Relaxed structures from a DFT study of these cases:
- trichloro(cyclopentadienyl)hafnium adsorbed on a full inhibitor layer of bis(dimethylamino)dimethylsilane (bound by SiMe2(NMe2)2 + H* → SiC4H12N* + C2H7N; 2.1 per nm²) on amorphous SiO2 with 4.1 OH per nm²
- the reaction O-H* + HfCpCl3 → O-Hf(C5H5)Cl2* + HCl (HfCpCl3 = trichloro(cyclopentadienyl)hafnium) at a full inhibitor layer of bis(dimethylamino)dimethylsilane (bound by SiMe2(NMe2)2 + H* → SiC4H12N* + C2H7N; 2.1 per nm²) on amorphous SiO2 with 4.1 OH per nm²
- the reaction O-H* + HfCpCl3 → O-HfCl3* + CpH (HfCpCl3 = trichloro(cyclopentadienyl)hafnium) at a full inhibitor layer of bis(dimethylamino)dimethylsilane (bound by SiMe2(NMe2)2 + H* → SiC4H12N* + C2H7N; 2.1 per nm²) on amorphous SiO2 with 4.1 OH per nm²
- the reaction O-[C4H12NSi]* + HfCpCl3 → O-Hf(C5H5)Cl2* + [C4H12NSi]Cl (HfCpCl3 = trichloro(cyclopentadienyl)hafnium) at a full inhibitor layer of bis(dimethylamino)dimethylsilane (bound by SiMe2(NMe2)2 + H* → SiC4H12N* + C2H7N; 2.1 per nm²) on amorphous SiO2 with 4.1 OH per nm²
- trichloro(cyclopentadienyl)hafnium adsorbed on a full inhibitor layer of bis(dimethylamino)dimethylsilane (bound by SiMe2(NMe2)2 + H* → SiC4H12N* + C2H7N; 2.1 per nm²), less one molecule per cell, on amorphous SiO2 with 4.1 OH per nm²
- the reaction O-H* + HfCpCl3 → O-Hf(C5H5)Cl2* + HCl (HfCpCl3 = trichloro(cyclopentadienyl)hafnium) at a full inhibitor layer of bis(dimethylamino)dimethylsilane (bound by SiMe2(NMe2)2 + H* → SiC4H12N* + C2H7N; 2.1 per nm²), less one molecule per cell, on amorphous SiO2 with 4.1 OH per nm²
- the reaction O-H* + HfCpCl3 → O-HfCl3* + CpH (HfCpCl3 = trichloro(cyclopentadienyl)hafnium) at a full inhibitor layer of bis(dimethylamino)dimethylsilane (bound by SiMe2(NMe2)2 + H* → SiC4H12N* + C2H7N; 2.1 per nm²), less one molecule per cell, on amorphous SiO2 with 4.1 OH per nm²
- the reaction O-[C4H12NSi]* + HfCpCl3 → O-Hf(C5H5)Cl2* + [C4H12NSi]Cl (HfCpCl3 = trichloro(cyclopentadienyl)hafnium) at a full inhibitor layer of bis(dimethylamino)dimethylsilane (bound by SiMe2(NMe2)2 + H* → SiC4H12N* + C2H7N; 2.1 per nm²), less one molecule per cell, on amorphous SiO2 with 4.1 OH per nm²

They can include metastable forms and reference structures, such as a clean host or a free molecule. Learned potentials proposed many of the starting structures, and made any amorphous part.

A slab (C12Cl3H44HfN3O60Si32), relaxed in r2SCAN+rVV10 with the first 34 atoms held:
155
Lattice="12.0481 0 0 -0.1842 12.0409 0 0 0 30" pbc="T T F"
H 6.495 8.504 6
H 1.397 2.37 6.221
H 5.891 4.253 6.189
H 11.44 11.547 6.235
O 0.269 11.591 6.618
O 0.771 2.226 6.933
O 8.161 3.645 7.092
H 10.633 4.226 7.212
Si 6.606 3.958 7.436
Si 6.571 8.685 7.449
Si 0.771 0.764 7.654
O 7.192 10.182 7.744
H 2.94 4.14 7.884
Si 9.444 3.98 8.027
O 5.941 2.668 8.148
O 7.549 7.546 8.092
O 5.076 8.57 8.086
O 2.237 0.405 8.21
O 6.488 5.182 8.481
O 9.145 0.083 8.704
O 11.695 0.874 8.784
O 9.067 5.368 8.81
O 3.884 10.753 8.875
O 9.703 2.679 8.951
Si 7.654 6.183 8.968
Si 7.948 10.878 9.001
Si 3.326 0.06 9.346
Si 10.2 1.178 9.301
Si 4.285 9.267 9.312
O 8.806 9.659 9.647
O 2.968 8.441 9.835
O 6.863 11.426 10.101
O 5.329 9.28 10.562
O 2.308 11.819 10.685
Si 3.015 4.302 9.333
O 3.013 5.896 9.473
O 4.474 1.164 9.662
Si 5.365 2.516 9.667
O 4.385 3.747 9.99
O 1.804 3.607 10.16
O 7.322 6.456 10.524
Si 2.847 7.026 10.586
O 6.545 2.632 10.796
O 10.324 1.081 10.903
Si 9.192 9.473 11.216
O 1.405 6.798 11.295
O 11.733 3.247 11.544
O 10.67 10.028 11.465
O 4.132 7.033 11.591
Si 1.303 3.32 11.676
O 9.009 7.966 11.747
Si 7.093 11.485 11.703
Si 10.476 2.321 11.933
O 9.054 3.157 11.865
Si 4.967 8.403 11.917
Si 7.589 2.425 12.02
Si 7.664 7.079 11.972
Si 2.004 0.302 12.132
O 7.946 0.857 12.053
O 8.161 10.351 12.107
O 1.985 1.938 12.218
O 0.299 11.87 12.318
O 6.411 7.982 12.506
O 1.666 4.584 12.655
O 5.841 11.321 12.708
Si 1.131 6.129 12.756
O 3.967 9.274 12.833
Si 11.427 10.631 12.759
O 7.941 5.948 13.07
O 0.314 9.408 13.24
O 11.653 6.151 13.32
O 2.726 11.619 13.265
O 10.764 1.814 13.428
O 7.052 2.766 13.514
H 9.361 3.901 13.751
O 1.885 7.175 13.759
O 10.35 11.236 13.831
Si 3.353 10.278 13.946
Si 1.116 8.516 14.331
H 7.902 10.21 14.267
Si 5.941 11.283 14.361
Si 10.301 0.688 14.494
O 9.161 4.232 14.634
Si 8.485 5.709 14.588
H 4.584 6.814 14.594
O 8.747 1.021 14.798
O 6.199 0.745 14.922
Si 7.366 1.867 14.855
Si 11.245 6.549 14.876
O 9.653 6.811 14.905
O 2.286 9.481 14.873
O 7.147 10.329 14.854
O 4.552 10.705 14.926
H 5.616 8.199 15.003
O -0.033 7.937 15.313
C 5.006 7.395 15.418
O 7.341 5.844 15.678
H 1.782 0.787 15.822
O 11.165 0.79 15.833
O 11.72 5.397 15.871
H 4.18 7.858 15.963
O 7.208 2.692 16.233
H 1.995 3.518 16.332
H 5.078 4.113 16.404
H 10.482 9.599 16.409
H 2.791 11.655 16.408
Si 6.053 6.372 16.55
C 2.051 0.142 16.659
H 2.397 6.555 16.713
H 9.099 10.659 16.714
H 8.172 8.168 16.799
H 0.529 2.715 16.889
N 0.807 11.224 16.929
C 1.266 3.477 17.147
C 10.091 10.375 17.071
Si 11.249 11.823 17.127
C 5.123 4.884 17.175
Si 0.445 5.123 17.304
H 2.276 0.779 17.524
H 4.099 5.094 17.487
H 2.091 9.669 17.508
C 1.704 6.476 17.556
H 10.179 6.679 17.626
H 7.07 9.29 17.613
H 1.219 7.445 17.675
C 7.58 8.32 17.704
N 6.658 7.22 17.908
C 1.236 10.23 17.9
H 1.802 3.162 18.043
Hf 6.764 2.279 18.057
H 5.637 4.519 18.073
H 0.43 9.522 18.101
H 9.956 9.938 18.063
Cl 7.731 0.214 18.419
N 11.285 5.131 18.529
H 2.292 6.289 18.46
H 8.276 8.387 18.549
H 10.418 1.514 18.607
Cl 4.544 1.835 18.594
C 10.406 6.285 18.618
C 11.254 0.816 18.667
H 0.112 1.4 18.844
H 1.546 10.678 18.859
H 9.451 6.005 19.075
C 5.888 7.372 19.127
H 5.287 8.295 19.13
H 10.841 7.102 19.219
H 5.212 6.529 19.273
H 11.093 0.185 19.544
Cl 7.792 3.719 19.56
H 0.174 3.69 19.737
C 11.567 4.557 19.832
H 6.559 7.415 19.993
H 10.64 4.219 20.307
H -0.002 5.276 20.515

A slab (C17Cl3H50HfN3O60Si32), relaxed in r2SCAN+rVV10 with the first 34 atoms held:
166
Lattice="12.0481 0 0 -0.1842 12.0409 0 0 0 30" pbc="T T F"
H 6.495 8.504 6
H 1.397 2.37 6.221
H 5.891 4.253 6.189
H 11.44 11.547 6.235
O 0.269 11.591 6.618
O 0.771 2.226 6.933
O 8.161 3.645 7.092
H 10.633 4.226 7.212
Si 6.606 3.958 7.436
Si 6.571 8.685 7.449
Si 0.771 0.764 7.654
O 7.192 10.182 7.744
H 2.94 4.14 7.884
Si 9.444 3.98 8.027
O 5.941 2.668 8.148
O 7.549 7.546 8.092
O 5.076 8.57 8.086
O 2.237 0.405 8.21
O 6.488 5.182 8.481
O 9.145 0.083 8.704
O 11.695 0.874 8.784
O 9.067 5.368 8.81
O 3.884 10.753 8.875
O 9.703 2.679 8.951
Si 7.654 6.183 8.968
Si 7.948 10.878 9.001
Si 3.326 0.06 9.346
Si 10.2 1.178 9.301
Si 4.285 9.267 9.312
O 8.806 9.659 9.647
O 2.968 8.441 9.835
O 6.863 11.426 10.101
O 5.329 9.28 10.562
O 2.308 11.819 10.685
Si 2.975 4.311 9.328
O 2.985 5.905 9.47
O 4.471 1.169 9.667
Si 5.341 2.537 9.658
O 4.339 3.75 9.978
O 1.759 3.631 10.162
O 7.36 6.437 10.539
Si 2.839 7.031 10.588
O 6.501 2.738 10.788
O 10.355 1.111 10.902
Si 9.174 9.508 11.233
O 1.406 6.804 11.318
O 10.637 10.093 11.513
O 11.74 3.267 11.632
O 4.123 7.039 11.595
Si 1.304 3.336 11.693
Si 7.083 11.511 11.707
O 9.053 3.185 11.756
O 9.026 7.991 11.759
O 7.914 0.914 11.893
Si 7.605 2.479 11.938
Si 4.989 8.391 11.916
Si 10.454 2.346 11.959
Si 7.714 7.063 11.985
Si 2.008 0.333 12.11
O 8.143 10.381 12.109
O 2.024 1.964 12.215
O 0.3 11.924 12.278
O 6.421 7.92 12.502
O 1.717 4.592 12.671
Si 1.171 6.127 12.78
Si 11.493 10.655 12.754
O 5.852 11.398 12.759
O 4.037 9.266 12.889
O 8.047 5.943 13.097
O 0.453 9.426 13.074
O 2.727 11.624 13.224
O 10.721 1.744 13.427
O 11.711 6.141 13.389
O 7.1 2.755 13.48
O 1.928 7.191 13.772
Si 3.356 10.307 13.931
O 10.617 11.205 14.02
Si 1.146 8.557 14.246
O 9.581 4.142 14.304
O 8.603 0.637 14.379
H 4.904 4.538 14.433
Si 5.91 11.312 14.413
Si 10.23 0.633 14.501
Si 8.719 5.502 14.505
Si 7.45 1.716 14.683
H 5.788 7.614 14.713
Si 11.354 6.596 14.937
O 2.27 9.532 14.862
O 7.023 10.263 14.87
O 6.175 0.789 15.008
O 4.48 10.806 14.95
H 2.833 1.288 15.129
H 10.079 3.86 15.091
O 9.741 6.651 15.059
O -0.074 8.091 15.203
H 1.166 0.73 15.341
H 7.761 10.532 15.438
C 4.81 4.541 15.523
O 7.572 5.196 15.61
C 1.963 1.324 15.789
H 1.609 2.359 15.845
H 3.796 4.872 15.756
C 5.829 7.45 15.789
H 4.917 3.507 15.864
O 10.552 1.076 16
O 0.036 5.638 16
O 7.897 2.44 16.098
H 7.883 3.424 16.134
H 11.852 10.954 16.121
Si 6.097 5.678 16.227
H 4.894 7.818 16.222
H 6.634 8.084 16.166
H 2.704 6.917 16.286
H 4.384 1.002 16.834
H 0.841 9.776 16.93
N 2.323 0.789 17.097
C 0.168 10.617 17.088
H 2.34 3.947 17.186
C 2.18 7.052 17.235
H 1.831 8.084 17.274
Cl 8.758 11.049 17.264
Cl 10.249 3.725 17.36
Si 0.811 5.806 17.472
C 3.616 1.25 17.575
Hf 9.368 1.448 17.635
H 3.632 2.333 17.741
H 11.359 8.09 17.658
H 11.351 10.278 17.653
C 1.581 4.189 17.933
N 6.256 5.46 17.931
H 0.872 3.364 17.969
H 8.023 6.593 17.964
H 2.909 6.931 18.04
Si 1.088 11.889 18.018
H 6.237 1.755 18.126
H 4.469 4.406 18.222
H 3.879 0.764 18.513
C 7.183 6.346 18.616
H 10.022 7.45 18.611
C 11.11 7.595 18.596
N 11.811 6.335 18.715
C 7.1 1.738 18.775
H 7.739 3.857 18.757
C 5.174 5.018 18.784
Cl 11.683 1.04 18.934
H 2.085 4.266 18.9
H 6.707 7.285 18.937
C 7.894 2.855 19.121
H 4.617 5.858 19.225
H 2.753 10.64 19.332
H 7.099 11.631 19.305
C 7.649 0.598 19.396
H 11.361 8.284 19.417
H 7.592 5.861 19.512
H 5.561 4.411 19.614
C 1.882 11.255 19.568
H 10.317 5.377 19.848
C 8.95 2.399 19.935
H 11.906 4.606 19.897
C 11.399 5.57 19.868
C 8.803 0.998 20.097
H 1.162 10.625 20.096
H 2.378 0.009 20.246
H 9.747 3.007 20.336
H 9.457 0.349 20.657
H 11.627 6.109 20.799

A slab (C13Cl2H38HfN2O60Si31), relaxed in r2SCAN+rVV10 with the first 34 atoms held:
147
Lattice="12.0481 0 0 -0.1842 12.0409 0 0 0 30" pbc="T T F"
H 6.495 8.504 6
H 1.397 2.37 6.221
H 5.891 4.253 6.189
H 11.44 11.547 6.235
O 0.269 11.591 6.618
O 0.771 2.226 6.933
O 8.161 3.645 7.092
H 10.633 4.226 7.212
Si 6.606 3.958 7.436
Si 6.571 8.685 7.449
Si 0.771 0.764 7.654
O 7.192 10.182 7.744
H 2.94 4.14 7.884
Si 9.444 3.98 8.027
O 5.941 2.668 8.148
O 7.549 7.546 8.092
O 5.076 8.57 8.086
O 2.237 0.405 8.21
O 6.488 5.182 8.481
O 9.145 0.083 8.704
O 11.695 0.874 8.784
O 9.067 5.368 8.81
O 3.884 10.753 8.875
O 9.703 2.679 8.951
Si 7.654 6.183 8.968
Si 7.948 10.878 9.001
Si 3.326 0.06 9.346
Si 10.2 1.178 9.301
Si 4.285 9.267 9.312
O 8.806 9.659 9.647
O 2.968 8.441 9.835
O 6.863 11.426 10.101
O 5.329 9.28 10.562
O 2.308 11.819 10.685
Si 3.014 4.296 9.332
O 3.034 5.893 9.458
O 4.474 1.161 9.659
Si 5.365 2.513 9.665
O 4.378 3.739 9.993
O 1.798 3.617 10.164
O 7.308 6.464 10.517
Si 2.861 7.021 10.569
O 6.541 2.628 10.785
O 10.35 1.09 10.904
Si 9.177 9.471 11.218
O 1.413 6.794 11.262
O 10.663 10.011 11.458
O 11.733 3.259 11.576
O 4.133 7.038 11.588
Si 1.298 3.32 11.68
Si 7.088 11.502 11.705
O 9.054 3.159 11.776
O 8.999 7.964 11.757
Si 10.46 2.339 11.945
Si 4.974 8.402 11.923
O 7.959 0.864 12.034
Si 7.611 2.439 11.992
Si 7.666 7.059 11.968
Si 2.002 0.301 12.13
O 8.141 10.347 12.11
O 1.981 1.935 12.219
O 0.302 11.85 12.311
O 6.407 7.946 12.527
O 1.673 4.59 12.655
Si 1.148 6.136 12.721
Si 11.427 10.616 12.742
O 5.834 11.362 12.715
O 3.998 9.259 12.883
O 7.965 5.893 13.026
O 0.303 9.387 13.245
O 11.667 6.2 13.269
O 2.718 11.609 13.261
O 10.763 1.779 13.428
O 7.074 2.791 13.479
H 5.021 5.493 13.665
O 1.915 7.177 13.727
O 10.353 11.202 13.824
Si 3.36 10.29 13.965
H 7.826 10.214 14.197
Si 1.137 8.5 14.311
Si 5.923 11.354 14.373
Si 10.258 0.653 14.473
H 4.91 3.977 14.55
O 9.346 4.185 14.501
Si 8.563 5.614 14.507
C 4.753 5.054 14.63
O 8.706 0.976 14.749
Si 7.373 1.908 14.84
H 3.687 5.235 14.781
Si 11.252 6.549 14.827
O 6.183 0.812 14.94
O 9.655 6.78 14.877
O 2.272 9.492 14.884
O 7.142 10.402 14.851
O 4.537 10.761 14.943
H 10.13 4.128 15.064
H 5.861 8.121 15.107
H 2.153 3.518 15.277
O 0.007 7.894 15.314
O 7.392 5.571 15.599
H 0.721 2.593 15.75
O 11.652 5.305 15.761
O 11.043 0.704 15.878
H 10.094 9.744 15.857
Si 5.77 5.828 15.975
C 1.507 3.258 16.119
H 7.509 3.736 16.132
C 5.565 7.666 16.054
O 7.311 2.789 16.172
H 2.471 6.465 16.219
H 4.528 7.944 16.256
H 2.101 2.69 16.835
H 4.329 3.48 16.755
H 6.188 8.128 16.824
Si 0.744 4.774 16.858
C 10.062 9.935 16.918
C 1.978 6.143 17.139
H 8.029 10.786 17.198
N 5.462 5.089 17.482
H 1.489 7.014 17.582
H 0.045 9.32 17.591
C 8.97 10.483 17.633
Hf 10.975 0.123 17.736
C 4.797 3.816 17.678
H 10.183 5.537 17.788
H 2.766 5.817 17.823
C 11.116 9.706 17.833
H 5.499 3.038 17.998
N 11.893 4.413 18.274
H 4.013 3.903 18.444
Cl 1.13 0.41 18.503
H 6.655 6.494 18.499
C 10.74 5.204 18.665
C 6.137 5.55 18.681
Cl 9.674 1.753 18.806
H 6.881 4.819 19.027
C 9.342 10.566 18.999
H 1.431 3.309 19.106
C 10.665 10.092 19.122
H 10.065 4.596 19.276
H 11.017 6.093 19.254
C 0.576 3.909 19.424
H 5.421 5.71 19.497
H 8.733 10.964 19.795
H 11.98 3.261 20.027
H 11.251 10.063 20.029
H 0.947 4.72 20.071

A slab (C13Cl3H39HfN2O60Si31), relaxed in r2SCAN+rVV10 with the first 34 atoms held:
149
Lattice="12.0481 0 0 -0.1842 12.0409 0 0 0 27.5" pbc="T T F"
H 6.495 8.504 6
H 1.397 2.37 6.221
H 5.891 4.253 6.189
H 11.44 11.547 6.235
O 0.269 11.591 6.618
O 0.771 2.226 6.933
O 8.161 3.645 7.092
H 10.633 4.226 7.212
Si 6.606 3.958 7.436
Si 6.571 8.685 7.449
Si 0.771 0.764 7.654
O 7.192 10.182 7.743
H 2.94 4.14 7.884
Si 9.444 3.98 8.027
O 5.941 2.668 8.148
O 7.549 7.546 8.092
O 5.076 8.57 8.086
O 2.237 0.405 8.21
O 6.488 5.182 8.481
O 9.145 0.083 8.704
O 11.695 0.874 8.784
O 9.067 5.368 8.81
O 3.884 10.753 8.875
O 9.703 2.679 8.951
Si 7.654 6.183 8.968
Si 7.948 10.878 9
Si 3.326 0.06 9.347
Si 10.2 1.178 9.301
Si 4.285 9.267 9.312
O 8.806 9.659 9.647
O 2.968 8.441 9.835
O 6.863 11.426 10.101
O 5.329 9.28 10.562
O 2.308 11.819 10.685
Si 3.022 4.295 9.331
O 3.012 5.89 9.472
O 4.472 1.164 9.661
Si 5.367 2.512 9.663
O 4.392 3.747 9.991
O 1.815 3.582 10.149
O 7.319 6.452 10.524
Si 2.849 7.024 10.579
O 6.557 2.615 10.774
O 10.343 1.081 10.899
Si 9.188 9.483 11.223
O 1.405 6.795 11.287
O 11.741 3.263 11.537
O 10.655 10.037 11.53
O 4.131 7.034 11.586
Si 1.311 3.309 11.666
O 9.013 7.968 11.733
Si 7.09 11.492 11.705
O 9.06 3.165 11.831
Si 10.484 2.33 11.918
Si 4.971 8.399 11.917
O 7.973 0.854 12.04
Si 7.601 2.418 11.997
Si 7.669 7.088 11.964
Si 2.002 0.281 12.141
O 8.14 10.344 12.107
O 1.964 1.918 12.222
O 0.316 11.813 12.37
O 6.41 7.972 12.509
O 1.71 4.577 12.631
O 5.839 11.364 12.718
Si 1.177 6.121 12.752
Si 11.395 10.624 12.845
O 3.992 9.26 12.865
O 7.968 5.974 13.073
O 2.746 11.611 13.267
O 10.753 1.825 13.406
O 11.723 6.107 13.369
O 0.214 9.366 13.382
O 7.057 2.78 13.473
H 9.306 3.868 13.593
O 1.939 7.189 13.729
O 10.334 11.274 13.907
Si 3.37 10.276 13.961
Si 1.137 8.476 14.376
H 7.977 10.36 14.361
Si 5.955 11.328 14.374
Si 10.304 0.749 14.539
O 9.28 4.218 14.493
Si 8.578 5.68 14.545
O 8.748 1.102 14.842
O 7.146 10.35 14.848
O 6.209 0.787 14.942
Si 7.349 1.936 14.867
Si 11.313 6.459 14.932
O 9.727 6.772 14.933
O 2.284 9.495 14.891
O 4.563 10.732 14.938
H 5.709 8.087 14.993
H 1.618 2.981 15.143
H 4.626 6.706 15.21
O 0.104 7.785 15.42
H 2.597 4.391 15.568
O 7.445 5.651 15.681
C 5.237 7.443 15.738
O 11.24 0.854 15.825
O 11.665 5.237 15.897
C 1.963 3.599 15.976
H 7.217 3.842 16.043
O 7.135 2.879 16.148
H 11.342 1.733 16.307
H 4.586 8.074 16.346
H 3.982 0.162 16.535
H 2.595 2.977 16.615
H 8.203 8.516 16.599
Si 6.587 6.656 16.73
Si 0.526 4.314 16.9
H 9.708 3.951 16.996
N 11.534 3.001 17.426
C 7.828 7.866 17.391
C 3.9 0.537 17.544
H 3.933 6.014 17.487
H 5.416 2.165 17.56
C 10.152 3.339 17.779
H 8.687 7.363 17.841
H 9.557 2.425 17.864
N 5.943 5.646 17.945
H 1.542 6.278 18.006
Cl 7.204 11.775 18.049
C 4.66 1.601 18.091
H 4.246 4.403 18.142
H 1.126 1.923 18.205
C 4.534 5.46 18.208
H 7.369 8.501 18.15
C 1.036 5.37 18.342
C 0.095 2.164 18.468
H 2.187 11.242 18.456
C 3.058 0.027 18.561
H 11.592 1.224 18.553
H 10.09 3.874 18.737
H 7.85 5.172 18.681
H 6.672 3.872 18.838
C 6.8 4.962 18.891
H 0.163 5.68 18.922
H 1.715 4.841 19.015
Cl 4.592 9.316 19.003
H 4.264 5.819 19.211
Hf 5.206 11.569 19.234
H 0.09 2.657 19.45
C 4.295 1.738 19.451
C 3.306 0.763 19.743
H 6.595 5.28 19.922
H 4.718 2.436 20.157
H 2.849 0.595 20.707
Cl 5.85 11.758 21.473

A slab (C13Cl3H39HfN2O60Si31), relaxed in r2SCAN+rVV10 with the first 34 atoms held:
149
Lattice="12.0481 0 0 -0.1842 12.0409 0 0 0 27.5" pbc="T T F"
H 6.495 8.504 6
H 1.397 2.37 6.221
H 5.891 4.253 6.189
H 11.44 11.547 6.235
O 0.269 11.591 6.618
O 0.771 2.226 6.933
O 8.161 3.645 7.092
H 10.633 4.226 7.212
Si 6.606 3.958 7.436
Si 6.571 8.685 7.449
Si 0.771 0.764 7.654
O 7.192 10.182 7.743
H 2.94 4.14 7.884
Si 9.444 3.98 8.027
O 5.941 2.668 8.148
O 7.549 7.546 8.092
O 5.076 8.57 8.086
O 2.237 0.405 8.21
O 6.488 5.182 8.481
O 9.145 0.083 8.704
O 11.695 0.874 8.784
O 9.067 5.368 8.81
O 3.884 10.753 8.875
O 9.703 2.679 8.951
Si 7.654 6.183 8.968
Si 7.948 10.878 9
Si 3.326 0.06 9.347
Si 10.2 1.178 9.301
Si 4.285 9.267 9.312
O 8.806 9.659 9.647
O 2.968 8.441 9.835
O 6.863 11.426 10.101
O 5.329 9.28 10.562
O 2.308 11.819 10.685
Si 3.024 4.297 9.33
O 3.014 5.891 9.472
O 4.471 1.164 9.661
Si 5.366 2.513 9.662
O 4.394 3.749 9.991
O 1.818 3.582 10.145
O 7.317 6.452 10.525
Si 2.847 7.025 10.579
O 6.557 2.619 10.772
O 10.341 1.081 10.898
Si 9.187 9.483 11.224
O 1.4 6.797 11.281
O 11.738 3.271 11.517
O 10.655 10.034 11.53
O 4.126 7.037 11.59
Si 1.307 3.31 11.659
O 9.01 7.967 11.731
Si 7.094 11.489 11.707
O 9.06 3.166 11.829
Si 10.486 2.335 11.909
Si 4.968 8.402 11.92
O 7.972 0.855 12.034
Si 7.601 2.418 11.992
Si 7.666 7.09 11.965
Si 1.999 0.282 12.14
O 8.142 10.344 12.107
O 1.956 1.919 12.218
O 0.315 11.809 12.362
O 6.404 7.967 12.516
O 1.7 4.577 12.627
Si 1.166 6.122 12.744
O 5.847 11.361 12.729
Si 11.401 10.618 12.843
O 3.993 9.264 12.872
O 7.972 5.976 13.073
O 2.741 11.612 13.266
O 10.773 1.833 13.393
O 11.708 6.116 13.355
O 0.218 9.359 13.376
O 7.058 2.777 13.471
H 9.308 3.87 13.586
O 1.933 7.18 13.728
O 10.355 11.275 13.915
Si 3.362 10.28 13.967
Si 1.135 8.47 14.375
Si 5.946 11.323 14.382
Si 10.333 0.757 14.529
O 9.275 4.212 14.489
Si 8.575 5.675 14.546
H 8.011 10.455 14.619
O 8.767 1.087 14.81
Si 7.375 1.926 14.853
Si 11.314 6.45 14.927
O 2.281 9.486 14.89
O 7.1 10.318 14.9
O 4.554 10.735 14.944
O 6.238 0.777 14.955
O 9.725 6.756 14.957
H 1.465 2.78 15.134
H 5.522 8.014 15.209
H 4.572 6.531 15.284
H 2.515 4.178 15.384
O 0.098 7.779 15.417
O 7.434 5.638 15.672
O 11.266 0.888 15.811
C 1.89 3.441 15.894
O 11.693 5.217 15.866
C 5.12 7.257 15.889
H 7.294 3.807 16.065
O 7.177 2.847 16.154
H 11.317 1.757 16.318
H 2.546 2.841 16.528
H 4.411 7.756 16.554
Si 6.542 6.499 16.809
H 7.882 8.553 16.808
Si 0.538 4.266 16.858
H 9.726 4.082 17.043
H 4.116 5.065 17.133
H 5.658 10.51 17.325
H 5.881 1.154 17.444
N 11.499 3.024 17.448
H 5.007 3.588 17.534
C 7.681 7.766 17.54
C 10.137 3.428 17.81
H 8.645 7.348 17.837
Cl 8.753 11.506 17.802
H 9.498 2.543 17.879
C 4.79 4.615 17.861
H 1.807 6.135 17.86
N 5.996 5.405 18.003
H 1.035 1.857 18.219
C 1.167 5.335 18.241
C 5.447 11.109 18.198
C 5.649 0.485 18.26
H 7.239 8.236 18.423
C 0.023 2.161 18.491
H 11.466 1.256 18.588
H 7.226 3.838 18.741
H 10.104 3.941 18.781
H 4.258 4.559 18.82
H 0.335 5.807 18.77
H 1.747 4.764 18.969
C 6.898 4.855 19
H 7.784 5.482 19.109
H 0.051 2.662 19.467
C 5.145 10.619 19.489
C 5.351 0.866 19.59
Hf 7.35 11.737 19.649
H 5.085 9.581 19.777
H 5.317 1.878 19.964
H 6.405 4.806 19.979
C 4.98 11.73 20.354
Cl 8.336 1.624 20.716
Cl 7.959 9.981 21.07
H 4.773 11.682 21.413
